Relaxed structures: GaAs/In0.125Al0.875As0.75P0.25 on GaAs(110)

Each layer is strained to the substrate's lattice, and an alloy is one quasirandom cell.

A superlattice of the two layers (Al28As56Ga32In4P8), relaxed in r2SCAN:
128
Lattice="7.9917 0 0 0 11.302 0 0 0 32.0226" pbc="T T T"
As 1.997 9.9 0.944
Ga 3.997 0.02 0.982
Ga 7.991 0.024 1.023
As 2.004 4.247 1.019
As 5.988 4.246 0.964
Ga 0 5.663 0.985
Ga 3.997 5.659 1.008
As 5.995 9.91 0.972
As 0.002 1.429 3.016
As 3.994 1.428 2.983
Ga 1.998 2.843 3.013
Ga 5.994 2.839 2.975
As 0 7.082 2.978
As 3.996 7.092 2.986
Ga 1.996 8.502 2.965
Ga 5.996 8.5 2.976
Ga 3.997 0.015 4.98
Ga 7.991 0.015 5.001
As 1.999 4.261 4.997
As 5.993 4.256 4.975
Ga -0.001 5.671 4.98
Ga 3.997 5.674 4.983
As 1.997 9.904 4.977
As 5.994 9.904 4.982
As 0 1.432 6.992
As 3.996 1.428 6.981
Ga 1.999 2.844 6.986
Ga 5.993 2.845 6.981
As 3.997 7.081 6.985
As 7.991 7.081 6.981
Ga 1.998 8.493 6.98
Ga 5.993 8.494 6.981
Ga 3.997 0.016 8.983
Ga 7.991 0.015 8.985
As 1.999 4.259 8.979
As 5.993 4.256 8.986
Ga -0.001 5.671 8.983
Ga 3.996 5.672 8.986
As 1.998 9.903 8.985
As 5.994 9.904 8.982
As 0 1.432 10.977
As 3.995 1.429 10.983
Ga 1.999 2.842 10.969
Ga 5.993 2.844 10.989
As 3.997 7.079 10.992
As 7.99 7.079 10.987
Ga 1.998 8.494 10.993
Ga 5.993 8.497 10.987
Ga 0.001 0.029 12.976
Ga 3.994 0.025 12.988
As 1.998 4.247 12.962
As 5.993 4.247 13.002
Ga 0.001 5.663 12.985
Ga 3.994 5.663 12.992
As 1.996 9.911 12.997
As 5.995 9.92 12.981
As 0.001 1.416 14.991
As 3.994 1.417 15.008
Ga 2 2.843 14.958
Ga 5.991 2.839 15.011
As 4.001 7.09 14.985
As 7.984 7.082 14.979
Ga 1.997 8.495 15
Ga 5.993 8.491 14.964
As 2.009 4.353 16.874
As 5.976 4.261 17.028
Al 4.014 5.723 17.016
Al 7.969 5.687 16.992
As 5.985 9.831 17.009
As 2.006 9.863 17.049
Al 4.014 11.269 16.99
Al 7.973 11.252 16.957
As 7.882 1.39 18.896
As 4.107 1.296 19.033
In 2.023 2.827 18.97
Al 5.972 2.865 19.05
P 4.003 7.026 19.015
As 7.985 7.06 19.03
Al 5.934 8.426 19.038
Al 2.058 8.418 19.057
P 5.983 4.236 21.009
Al 7.933 5.623 21.018
Al 4.051 5.654 20.979
P 2.102 9.774 21.007
P 5.891 9.756 21.007
Al 4.008 11.185 21.026
In 7.984 11.19 21
As 2.005 4.316 21.086
As 4.005 1.382 22.986
Al 2.023 2.833 23.013
Al 5.97 2.866 22.975
As 4.013 7.049 22.999
As 7.976 7.079 22.988
Al 2.018 8.46 22.977
Al 5.976 8.47 22.978
As 7.986 1.47 23.074
As 2.013 4.338 24.929
As 5.974 4.251 25.017
Al 4.014 5.711 25.041
Al 7.971 5.683 25.002
As 5.987 9.832 25.008
As 2.006 9.857 25.016
Al 4.016 11.272 24.996
Al 7.972 11.262 24.997
As 7.883 1.381 26.947
As 4.106 1.294 27.042
In 2.02 2.823 27.03
Al 5.974 2.86 27.046
P 4.003 7.035 27.018
As 7.987 7.061 27.034
Al 2.056 8.424 27.039
Al 5.937 8.428 27.041
P 5.983 4.245 28.993
Al 7.932 5.632 29.028
Al 4.053 5.666 28.984
P 5.889 9.739 29.021
P 2.104 9.768 28.995
Al 4.011 11.176 29.029
In 7.98 11.175 29.041
As 2.006 4.332 29.135
As 4.006 1.393 30.969
Al 2.023 2.831 31.05
Al 5.971 2.869 30.953
As 4.01 7.044 31.015
As 7.979 7.08 31.003
Al 2.018 8.46 30.966
Al 5.976 8.475 31.007
As 7.983 1.485 31.088
